Relaxed surfaces of NiPdGe2 (Pmc21)

Miller indices refer to the conventional cell with roughly a = 3.6 Å, b = 6.1 Å, c = 5.6 Å. A slab's termination, or an adsorbate's site, needn't be the most stable one. Unless it was free, the lattice is the bulk crystal's, which may come from another functional.

A (110) slab with H2O added as an adsorbate (Ge12H2Ni6OPd6), relaxed in r2SCAN with the first 14 atoms held:
27
Lattice="5.5576 0 0 0 7.0001 0 0 0 22.4541" pbc="T T F"
Ge 4.545 3.199 6.056
Ge 3.731 6.936 6.076
Pd 2.774 4.717 6.881
Ni 5.467 1.223 7.037
Pd 5.484 5.45 7.146
Ni 2.86 1.897 7.188
Ge 1.021 3.232 7.77
Ge 1.713 6.952 7.921
Ge 4.406 1.653 9.027
Ge 3.782 5.365 9.062
Ni 5.538 6.727 9.819
Pd 2.701 3.194 9.858
Ni 2.759 0.273 10.135
Pd 5.479 3.806 10.096
Ge 0.981 1.641 10.86
Ge 1.641 5.346 10.989
Ge 4.423 0.003 11.989
Ge 3.731 3.777 12.19
Pd 2.633 1.535 12.753
Ni 0.064 5.061 12.754
Pd 5.454 2.255 13.015
Ni 2.64 5.752 13.061
Ge 0.819 0.07 13.838
Ge 1.65 3.688 13.917
O 3.429 5.97 15.126
H 3.941 6.795 15.126
H 4.102 5.276 15.199

A (110) slab with H2O added as an adsorbate (Ge12H2Ni6OPd6), relaxed in r2SCAN with the first 14 atoms held:
27
Lattice="5.5576 0 0 0 7.0001 0 0 0 22.4541" pbc="T T F"
Ge 4.545 3.199 6.056
Ge 3.731 6.936 6.076
Pd 2.774 4.717 6.881
Ni 5.467 1.223 7.037
Pd 5.484 5.45 7.146
Ni 2.86 1.897 7.188
Ge 1.021 3.232 7.77
Ge 1.713 6.952 7.921
Ge 4.406 1.653 9.027
Ge 3.782 5.365 9.062
Ni 5.538 6.727 9.819
Pd 2.701 3.194 9.858
Ni 2.759 0.273 10.135
Pd 5.479 3.806 10.096
Ge 0.995 1.648 10.938
Ge 1.638 5.342 10.924
Ge 4.527 0.019 12.045
Ge 3.831 3.712 12.154
Ni 0.106 5.055 12.743
Pd 2.712 1.496 12.815
Ni 2.742 5.735 12.898
Pd 0.008 2.219 13.147
Ge 1.814 3.775 13.883
Ge 1.007 6.962 13.905
H 4.05 3.119 15.466
O 4.717 2.425 15.569
H 4.199 1.615 15.651

A (110) slab with NH3 added as an adsorbate (Ge12H3NNi6Pd6), relaxed in r2SCAN with the first 14 atoms held:
28
Lattice="5.5576 0 0 0 7.0001 0 0 0 22.4541" pbc="T T F"
Ge 4.545 3.199 6.056
Ge 3.731 6.936 6.076
Pd 2.774 4.717 6.881
Ni 5.467 1.223 7.037
Pd 5.484 5.45 7.146
Ni 2.86 1.897 7.188
Ge 1.021 3.232 7.77
Ge 1.713 6.952 7.921
Ge 4.406 1.653 9.027
Ge 3.782 5.365 9.062
Ni 5.538 6.727 9.819
Pd 2.701 3.194 9.858
Ni 2.759 0.273 10.135
Pd 5.479 3.806 10.096
Ge 0.974 1.643 10.844
Ge 1.642 5.351 11.02
Ge 4.402 0.012 11.983
Ge 3.707 3.801 12.184
Pd 2.616 1.559 12.731
Ni 0.051 5.074 12.746
Pd 5.429 2.271 12.983
Ni 2.641 5.766 13.135
Ge 0.791 0.094 13.822
Ge 1.616 3.679 13.929
N 3.421 5.938 15.053
H 3.922 6.819 15.149
H 4.094 5.193 15.215
H 2.714 5.889 15.78

A (110) slab with NH3 added as an adsorbate (Ge12H3NNi6Pd6), relaxed in r2SCAN with the first 14 atoms held:
28
Lattice="5.5576 0 0 0 7.0001 0 0 0 22.4541" pbc="T T F"
Ge 4.545 3.199 6.056
Ge 3.731 6.936 6.076
Pd 2.774 4.717 6.881
Ni 5.467 1.223 7.037
Pd 5.484 5.45 7.146
Ni 2.86 1.897 7.188
Ge 1.021 3.232 7.77
Ge 1.713 6.952 7.921
Ge 4.406 1.653 9.027
Ge 3.782 5.365 9.062
Ni 5.538 6.727 9.819
Pd 2.701 3.194 9.858
Ni 2.759 0.273 10.135
Pd 5.479 3.806 10.096
Ge 1.011 1.658 10.871
Ge 1.653 5.326 10.924
Ge 4.428 0.04 12.015
Ge 3.741 3.74 12.204
Ni 0.041 5.079 12.684
Pd 2.705 1.568 12.906
Ni 2.689 5.736 12.962
Pd 5.553 2.293 13.056
Ge 0.932 0.033 13.707
Ge 1.708 3.838 14.002
H 4.48 6.811 15.307
N 5.463 6.823 15.582
H 0.139 5.934 16.014
H 0.069 0.593 16.223
